Relaxed surfaces of Co2WBe (Fm-3m)

Miller indices refer to the conventional cell with roughly a = 5.6 Å. A slab's termination, or an adsorbate's site, needn't be the most stable one. Unless it was free, the lattice is the bulk crystal's, which may come from another functional.

A (110) slab (6 Be, 12 Co and 6 W atoms, net moment 12.3 μB), relaxed in r2SCAN:
24
Lattice="4.0035 0 0 0 5.6617 0 0 0 24.7486" pbc="T T F"
W 0 0 7.387
Co 2.002 1.436 7.408
Co 2.002 4.226 7.408
Be 0 2.831 7.502
Co 0 1.378 9.343
Co 0 4.284 9.343
Be 2.002 0 9.351
W 2.002 2.831 9.36
W 0 0 11.388
Co 2.002 1.408 11.37
Be 0 2.831 11.368
Co 2.002 4.254 11.37
Be 2.002 0 13.38
Co 0 1.423 13.379
W 2.002 2.831 13.361
Co 0 4.239 13.379
W 0 0 15.389
Co 2.002 1.453 15.406
Be 0 2.831 15.398
Co 2.002 4.209 15.406
Be 2.002 0 17.247
Co 0 1.395 17.341
Co 0 4.267 17.341
W 2.002 2.831 17.361

A (111) slab (8 Be, 16 Co and 8 W atoms, net moment 15.7 μB), relaxed in r2SCAN:
32
Lattice="4.0035 0 0 0 6.9342 0 0 0 27.8152" pbc="T T F"
Be 0 2.283 7.707
Co 0 4.581 8.294
Co 2.002 1.177 8.374
W 0 0.004 9
W 2.002 3.458 8.972
Co 2.002 5.775 9.76
Co 0 2.3 9.925
Be 0 4.617 10.645
Be 2.002 1.146 10.667
Co 0 0 11.432
Co 2.002 3.458 11.437
W 0 2.313 12.303
W 2.002 5.772 12.25
Co 2.002 1.14 13.07
Co 0 4.635 13.093
Be 2.002 3.476 13.907
Be 0 6.925 13.908
Co 0 2.327 14.745
Co 2.002 5.767 14.722
W 2.002 1.154 15.512
W 0 4.63 15.565
Co 0 0.009 16.378
Co 2.002 3.467 16.383
Be 0 2.321 17.148
Be 2.002 5.784 17.17
Co 2.002 1.167 17.89
Co 0 4.626 18.055
W 0 0.009 18.843
W 2.002 3.463 18.816
Co 0 2.29 19.441
Co 2.002 5.82 19.522
Be 2.002 1.184 20.109

A (331) slab (16 Be, 32 Co and 16 W atoms, net moment 24.7 μB), relaxed in r2SCAN:
64
Lattice="8.0069 0 0 2.0017 8.7253 0 0 0 25.1311" pbc="T T F"
Be 4.01 2.606 7.689
Co 2.056 1.243 7.959
Co 5.956 1.247 7.981
W 1.993 8.645 8.096
W 6.013 8.66 8.057
Co 4.007 7.2 8.354
Co 8.007 7.211 8.392
Be 2.014 5.932 8.818
Be 5.992 5.922 8.835
Co 4.006 4.554 9.134
Co 8.004 4.644 9.056
W 1.998 3.269 9.226
W 6.014 3.276 9.24
Co 8.01 1.826 9.527
Co 4.003 1.795 9.687
Be 2.005 0.409 9.985
Be 6.004 0.411 10.001
Co 2.005 7.792 10.294
Co 6.003 7.808 10.302
W 4.011 6.406 10.636
W 8.002 6.402 10.638
Co 6.002 5.037 11.012
Co 2.007 5.051 10.971
Be 4.007 3.665 11.281
Be 8.005 3.67 11.253
Co 2.003 2.32 11.522
Co 6.004 2.326 11.548
W 4.004 0.937 11.932
W 8.007 0.956 11.868
Co 3.996 8.294 12.217
Co 8.016 8.293 12.215
Be 2 6.887 12.56
Be 6.007 6.89 12.571
Co 4.011 5.483 12.914
Co 7.998 5.484 12.916
W 2.001 4.115 13.199
W 6.005 4.095 13.263
Co 4.002 2.732 13.609
Co 8.008 2.726 13.583
Be 1.998 1.387 13.851
Be 6.007 1.381 13.879
Co 0.003 0.015 14.12
Co 3.998 0.001 14.16
W 3.996 7.371 14.495
W 8.012 7.375 14.493
Co 2.004 5.969 14.829
Co 6.002 5.984 14.837
Be 4.001 4.642 15.146
Be 8.008 4.641 15.13
Co 2.002 3.257 15.444
Co 6.002 3.225 15.604
W 4.007 1.782 15.905
W 7.999 1.775 15.891
Co 1.999 0.498 15.998
Co 6.008 0.408 16.075
Be 5.992 7.845 16.314
Be 2.015 7.855 16.296
Co 8.007 6.566 16.739
Co 4 6.577 16.777
W 6.013 5.132 17.036
Co 8.057 3.804 17.15
W 1.994 5.117 17.074
Co 3.95 3.808 17.173
Be 1.995 2.445 17.442

A (211) slab (9 Be, 18 Co and 9 W atoms, net moment 14.2 μB), relaxed in r2SCAN:
36
Lattice="4.0035 0 0 0 9.8064 0 0 0 23.9856" pbc="T T F"
W 2.002 3.309 7.442
Co 2.002 5.75 7.438
Co 2.002 0.907 7.634
Be 2.002 8.288 7.636
Co 0 2.51 8.473
Be 0 4.924 8.544
Co 0 7.366 8.516
W 0 9.787 8.466
Co 2.002 4.076 9.644
W 2.002 6.552 9.649
Be 2.002 1.652 9.739
Co 2.002 9.014 9.736
Co 0 0.809 10.808
W 0 3.259 10.837
Co 0 5.706 10.848
Be 0 8.16 10.822
W 2.002 0 11.993
Co 2.002 2.451 11.985
Be 2.002 4.903 11.993
Co 2.002 7.355 12.001
Co 0 4.101 13.138
W 0 6.548 13.149
Be 0 1.647 13.163
Co 0 8.997 13.177
Co 2.002 0.793 14.25
Be 2.002 8.154 14.247
W 2.002 3.255 14.337
Co 2.002 5.731 14.341
Be 0 4.883 15.442
W 0 0.019 15.52
Co 0 2.44 15.47
Co 0 7.296 15.513
Be 2.002 1.519 16.35
Co 2.002 8.899 16.352
Co 2.002 4.057 16.548
W 2.002 6.497 16.543
